Relaxed structures from a DFT study of EtCOOH adsorbed on Si(100)-(2×1), with one Cl on each dimer atom

They can include metastable forms and reference structures, such as a clean host or a free molecule. Learned potentials proposed many of the starting structures, and made any amorphous part.

A slab (C3Cl8H22O2Si56), relaxed in r2SCAN+rVV10 with the first 32 atoms held:
91
Lattice="10.8715 0 0 0 10.8715 0 0 0 32" pbc="T T F"
H 0.805 0.805 5.004
H 6.24 0.804 5
H 1.913 1.913 5.004
H 7.35 1.914 5
H 3.523 3.523 5.004
H 8.958 3.522 5
H 4.63 4.63 5.004
H 10.068 4.632 5
H 0.804 6.24 5
H 6.241 6.241 5.004
H 7.348 7.348 5.004
H 1.914 7.35 5
H 3.522 8.958 5
H 8.959 8.959 5.004
H 4.632 10.068 5
H 10.066 10.066 5.004
Si 0 0 5.927
Si 5.436 0 5.927
Si 2.718 2.718 5.927
Si 8.154 2.718 5.927
Si 0 5.436 5.927
Si 5.436 5.436 5.927
Si 2.718 8.154 5.927
Si 8.154 8.154 5.927
Si 4.077 1.359 7.286
Si 9.513 1.359 7.286
Si 1.359 4.077 7.286
Si 6.795 4.077 7.286
Si 4.077 6.795 7.286
Si 9.513 6.795 7.286
Si 1.359 9.513 7.286
Si 6.795 9.513 7.286
Si 8.132 0.022 8.642
Si 5.458 2.697 8.643
Si 10.85 2.74 8.642
Si 8.176 5.414 8.643
Si 2.697 5.457 8.643
Si 0.023 8.132 8.643
Si 5.414 8.176 8.642
Si 2.74 10.85 8.643
Si 1.359 1.36 9.922
Si 4.077 4.077 9.924
Si 6.793 6.794 9.921
Si 9.513 9.513 9.92
Si 6.796 1.359 10.078
Si 9.513 4.075 10.077
Si 1.361 6.794 10.077
Si 4.078 9.513 10.077
Si -0.001 0.001 11.243
Si 2.718 2.717 11.245
Si 5.436 5.436 11.248
Si 8.153 8.154 11.239
Si 5.437 0.001 11.475
Si 8.155 2.717 11.476
Si 0.003 5.433 11.472
Si 2.72 8.153 11.473
Si 9.581 1.294 12.728
Si 4.013 1.425 12.726
Si 1.427 4.01 12.727
Si 6.73 4.142 12.727
Si 4.142 6.73 12.729
Si 9.447 6.859 12.715
Si 6.864 9.449 12.723
Si 1.296 9.579 12.719
Si 2.217 0.5 13.937
Si 0.507 2.213 13.943
Si 4.932 3.223 13.942
Si 3.221 4.934 13.944
Si 7.656 5.938 13.938
Si 5.947 7.649 13.932
Si 10.371 8.652 13.925
Si 8.664 10.364 13.938
Cl 10.863 8.114 15.85
Cl 0.016 2.705 15.88
Cl 5.429 2.722 15.876
Cl 2.692 5.426 15.875
Cl 8.154 5.448 15.873
Cl 5.469 8.168 15.871
Cl 2.719 10.844 15.862
Cl 8.182 10.848 15.881
H 3.429 7.481 17.725
O 3.045 8.29 18.096
H 1.074 9.915 18.308
O 1.385 6.838 18.51
C 1.816 7.963 18.557
H 9.955 8.437 18.803
C 1.096 9.163 19.103
C 10.574 8.837 19.607
H 1.725 9.593 19.889
H 10.093 9.732 19.999
H 10.611 8.087 20.396

A slab (C3Cl8H22O2Si56), relaxed in r2SCAN+rVV10 with the first 32 atoms held:
91
Lattice="10.8715 0 0 0 10.8715 0 0 0 32" pbc="T T F"
H 0.805 0.805 5.004
H 6.24 0.804 5
H 1.913 1.913 5.004
H 7.35 1.914 5
H 3.523 3.523 5.004
H 8.958 3.522 5
H 4.63 4.63 5.004
H 10.068 4.632 5
H 0.804 6.24 5
H 6.241 6.241 5.004
H 7.348 7.348 5.004
H 1.914 7.35 5
H 3.522 8.958 5
H 8.959 8.959 5.004
H 4.632 10.068 5
H 10.066 10.066 5.004
Si 0 0 5.927
Si 5.436 0 5.927
Si 2.718 2.718 5.927
Si 8.154 2.718 5.927
Si 0 5.436 5.927
Si 5.436 5.436 5.927
Si 2.718 8.154 5.927
Si 8.154 8.154 5.927
Si 4.077 1.359 7.286
Si 9.513 1.359 7.286
Si 1.359 4.077 7.286
Si 6.795 4.077 7.286
Si 4.077 6.795 7.286
Si 9.513 6.795 7.286
Si 1.359 9.513 7.286
Si 6.795 9.513 7.286
Si 8.131 0.023 8.643
Si 5.457 2.697 8.643
Si 10.85 2.74 8.643
Si 8.175 5.415 8.642
Si 2.696 5.458 8.643
Si 0.022 8.132 8.642
Si 5.414 8.176 8.643
Si 2.74 10.85 8.642
Si 1.362 1.36 9.921
Si 4.077 4.078 9.924
Si 6.795 6.795 9.922
Si 9.513 9.513 9.92
Si 6.794 1.361 10.077
Si 9.513 4.079 10.077
Si 1.359 6.795 10.078
Si 4.076 9.513 10.077
Si 0.002 0.001 11.239
Si 2.718 2.719 11.247
Si 5.436 5.438 11.246
Si 8.155 8.153 11.243
Si 5.434 0.001 11.473
Si 8.152 2.722 11.472
Si -0.001 5.437 11.476
Si 2.718 8.154 11.475
Si 9.579 1.296 12.715
Si 4.012 1.425 12.729
Si 1.424 4.013 12.727
Si 6.728 4.144 12.727
Si 4.142 6.73 12.727
Si 9.445 6.861 12.728
Si 6.858 9.446 12.719
Si 1.29 9.578 12.723
Si 2.208 0.506 13.932
Si 0.498 2.217 13.938
Si 4.933 3.222 13.943
Si 3.222 4.933 13.941
Si 7.647 5.941 13.944
Si 5.939 7.654 13.939
Si 10.362 8.662 13.938
Si 8.654 10.374 13.924
Cl 8.16 0.044 15.847
Cl 0 2.707 15.873
Cl 5.461 2.733 15.874
Cl 2.726 5.434 15.875
Cl 8.14 5.447 15.879
Cl 5.444 8.182 15.866
Cl 10.843 8.179 15.882
Cl 2.686 10.857 15.871
H 4.727 0.666 17.709
O 5.142 10.749 18.091
H 7.158 9.2 18.352
O 6.735 1.403 18.505
C 6.352 0.261 18.56
H 9.1 10.762 18.796
C 7.116 9.971 19.128
C 8.501 10.359 19.613
H 6.509 9.541 19.93
H 9.018 9.492 20.023
H 8.442 0.255 20.384

A slab (C3Cl8H22O2Si56), relaxed in r2SCAN+rVV10 with the first 32 atoms held:
91
Lattice="10.8715 0 0 0 10.8715 0 0 0 32" pbc="T T F"
H 0.805 0.805 5.004
H 6.24 0.804 5
H 1.913 1.913 5.004
H 7.35 1.914 5
H 3.523 3.523 5.004
H 8.958 3.522 5
H 4.63 4.63 5.004
H 10.068 4.632 5
H 0.804 6.24 5
H 6.241 6.241 5.004
H 7.348 7.348 5.004
H 1.914 7.35 5
H 3.522 8.958 5
H 8.959 8.959 5.004
H 4.632 10.068 5
H 10.066 10.066 5.004
Si 0 0 5.927
Si 5.436 0 5.927
Si 2.718 2.718 5.927
Si 8.154 2.718 5.927
Si 0 5.436 5.927
Si 5.436 5.436 5.927
Si 2.718 8.154 5.927
Si 8.154 8.154 5.927
Si 4.077 1.359 7.286
Si 9.513 1.359 7.286
Si 1.359 4.077 7.286
Si 6.795 4.077 7.286
Si 4.077 6.795 7.286
Si 9.513 6.795 7.286
Si 1.359 9.513 7.286
Si 6.795 9.513 7.286
Si 8.132 0.022 8.643
Si 5.458 2.696 8.642
Si 10.85 2.74 8.643
Si 8.175 5.415 8.643
Si 2.696 5.458 8.643
Si 0.022 8.132 8.642
Si 5.415 8.175 8.643
Si 2.741 10.849 8.643
Si 1.36 1.358 9.921
Si 4.079 4.078 9.921
Si 6.795 6.795 9.925
Si 9.512 9.511 9.921
Si 6.794 1.359 10.077
Si 9.513 4.077 10.077
Si 1.359 6.795 10.077
Si 4.078 9.512 10.078
Si 2.721 2.718 11.24
Si 5.435 5.436 11.247
Si 8.154 8.154 11.247
Si 0 10.869 11.24
Si 5.437 0 11.476
Si 8.152 2.718 11.472
Si 0 5.437 11.473
Si 2.718 8.153 11.475
Si 9.577 1.29 12.717
Si 4.01 1.424 12.725
Si 1.427 4.011 12.717
Si 6.731 4.143 12.727
Si 4.142 6.729 12.729
Si 9.448 6.86 12.728
Si 6.861 9.448 12.729
Si 1.293 9.578 12.724
Si 2.211 0.505 13.936
Si 0.499 2.216 13.925
Si 4.933 3.221 13.937
Si 3.22 4.929 13.938
Si 7.653 5.939 13.943
Si 5.941 7.649 13.941
Si 10.371 8.656 13.941
Si 8.661 10.369 13.94
Cl 10.852 2.745 15.843
Cl 2.714 0.012 15.869
Cl 8.175 0.002 15.877
Cl 5.43 2.726 15.875
Cl 2.703 5.41 15.877
Cl 8.151 5.445 15.877
Cl 5.44 8.145 15.876
Cl 0 8.159 15.874
H 3.234 3.532 17.864
O 2.885 2.678 18.164
H 1.064 0.921 18.252
C 1.641 2.908 18.642
H 9.809 2.217 18.694
O 1.156 4.011 18.692
C 0.981 1.631 19.08
C 10.412 1.827 19.514
H 9.98 0.88 19.836
H 1.593 1.21 19.885
H 10.345 2.538 20.336

A slab (C3Cl8H22O2Si56), relaxed in r2SCAN+rVV10 with the first 32 atoms held:
91
Lattice="10.8715 0 0 0 10.8715 0 0 0 32" pbc="T T F"
H 0.805 0.805 5.004
H 6.24 0.804 5
H 1.913 1.913 5.004
H 7.35 1.914 5
H 3.523 3.523 5.004
H 8.958 3.522 5
H 4.63 4.63 5.004
H 10.068 4.632 5
H 0.804 6.24 5
H 6.241 6.241 5.004
H 7.348 7.348 5.004
H 1.914 7.35 5
H 3.522 8.958 5
H 8.959 8.959 5.004
H 4.632 10.068 5
H 10.066 10.066 5.004
Si 0 0 5.927
Si 5.436 0 5.927
Si 2.718 2.718 5.927
Si 8.154 2.718 5.927
Si 0 5.436 5.927
Si 5.436 5.436 5.927
Si 2.718 8.154 5.927
Si 8.154 8.154 5.927
Si 4.077 1.359 7.286
Si 9.513 1.359 7.286
Si 1.359 4.077 7.286
Si 6.795 4.077 7.286
Si 4.077 6.795 7.286
Si 9.513 6.795 7.286
Si 1.359 9.513 7.286
Si 6.795 9.513 7.286
Si 8.132 0.022 8.643
Si 5.458 2.696 8.642
Si 10.85 2.74 8.643
Si 8.176 5.414 8.643
Si 2.696 5.458 8.643
Si 0.021 8.133 8.643
Si 5.415 8.175 8.643
Si 2.74 10.849 8.642
Si 1.359 1.358 9.921
Si 4.078 4.077 9.92
Si 6.797 6.795 9.923
Si 9.512 9.512 9.924
Si 6.796 1.36 10.077
Si 9.512 4.076 10.078
Si 1.357 6.795 10.077
Si 4.078 9.513 10.076
Si 0 0 11.245
Si 2.719 2.717 11.239
Si 5.438 5.435 11.242
Si 8.156 8.153 11.248
Si 5.438 0 11.474
Si 8.154 2.718 11.477
Si 10.869 5.436 11.474
Si 2.718 8.154 11.471
Si 9.578 1.291 12.728
Si 4.013 1.427 12.721
Si 1.424 4.009 12.718
Si 6.729 4.143 12.728
Si 4.139 6.725 12.718
Si 9.448 6.86 12.732
Si 6.862 9.448 12.727
Si 1.294 9.578 12.723
Si 2.216 0.506 13.93
Si 0.504 2.216 13.936
Si 4.928 3.226 13.937
Si 3.215 4.933 13.934
Si 7.646 5.942 13.942
Si 5.932 7.65 13.93
Si 10.376 8.654 13.946
Si 8.661 10.363 13.943
Cl 2.735 0.013 15.863
Cl 0.013 2.714 15.872
Cl 5.42 2.739 15.878
Cl 2.707 5.442 15.854
Cl 8.128 5.459 15.885
Cl 0.032 8.14 15.87
Cl 5.416 8.156 15.863
Cl 8.161 10.859 15.88
H 4.85 5.847 17.96
H 1.914 9.306 18.274
O 2.156 7.049 18.374
O 2.807 9.179 18.63
C 3.003 7.842 18.702
H 5.085 8.209 18.827
C 4.757 6.062 19.025
C 4.361 7.51 19.253
H 4.006 5.386 19.434
H 5.714 5.851 19.501
H 4.323 7.748 20.322

A slab (C3Cl8H22O2Si56), relaxed in r2SCAN+rVV10 with the first 32 atoms held:
91
Lattice="10.8715 0 0 0 10.8715 0 0 0 32" pbc="T T F"
H 0.805 0.805 5.004
H 6.24 0.804 5
H 1.913 1.913 5.004
H 7.35 1.914 5
H 3.523 3.523 5.004
H 8.958 3.522 5
H 4.63 4.63 5.004
H 10.068 4.632 5
H 0.804 6.24 5
H 6.241 6.241 5.004
H 7.348 7.348 5.004
H 1.914 7.35 5
H 3.522 8.958 5
H 8.959 8.959 5.004
H 4.632 10.068 5
H 10.066 10.066 5.004
Si 0 0 5.927
Si 5.436 0 5.927
Si 2.718 2.718 5.927
Si 8.154 2.718 5.927
Si 0 5.436 5.927
Si 5.436 5.436 5.927
Si 2.718 8.154 5.927
Si 8.154 8.154 5.927
Si 4.077 1.359 7.286
Si 9.513 1.359 7.286
Si 1.359 4.077 7.286
Si 6.795 4.077 7.286
Si 4.077 6.795 7.286
Si 9.513 6.795 7.286
Si 1.359 9.513 7.286
Si 6.795 9.513 7.286
Si 2.723 0.006 8.648
Si 8.139 0.02 8.642
Si 5.456 2.695 8.642
Si 8.178 5.416 8.638
Si 2.691 5.459 8.645
Si 0.023 8.133 8.645
Si 5.416 8.16 8.626
Si 10.859 2.733 8.656
Si 4.07 4.074 9.921
Si 6.804 6.798 9.919
Si 9.525 9.521 9.93
Si 1.374 1.391 9.99
Si 4.055 9.491 10.017
Si 6.799 1.357 10.068
Si 9.508 4.074 10.069
Si 1.354 6.793 10.084
Si 5.439 5.427 11.221
Si 8.162 8.156 11.244
Si -0.001 0.001 11.283
Si 2.755 2.764 11.334
Si 5.438 10.8 11.385
Si 8.141 2.734 11.473
Si 10.862 5.423 11.473
Si 2.706 8.183 11.458
Si 4.199 6.789 12.646
Si 4.031 1.28 12.661
Si 9.575 1.327 12.74
Si 6.688 4.14 12.72
Si 9.426 6.838 12.724
Si 6.867 9.463 12.709
Si 1.428 4.085 12.81
Si 1.258 9.545 12.783
Si 2.211 0.483 13.94
Si 7.624 5.931 13.937
Si 5.959 7.684 13.935
Si 8.646 10.395 13.933
Si 0.516 2.225 13.953
Si 5.24 2.758 13.974
Si 10.275 8.649 13.957
Si 2.847 5.537 14.054
O 3.898 3.289 14.766
Cl 1.976 7.056 15.123
Cl 6.489 2.069 15.439
C 3.809 4.576 15.394
O 5.093 5.144 15.492
Cl 5.456 8.311 15.834
Cl 2.72 0.031 15.891
Cl 10.828 2.632 15.904
Cl 8.184 5.407 15.863
Cl 10.319 8.265 15.993
Cl 8.345 10.671 15.953
H 5.525 4.858 16.31
H 2.122 4.074 16.593
C 3.141 4.433 16.748
H 3.066 5.433 17.182
H 3.948 2.483 17.259
C 3.881 3.483 17.685
H 4.895 3.82 17.92
H 3.347 3.415 18.633
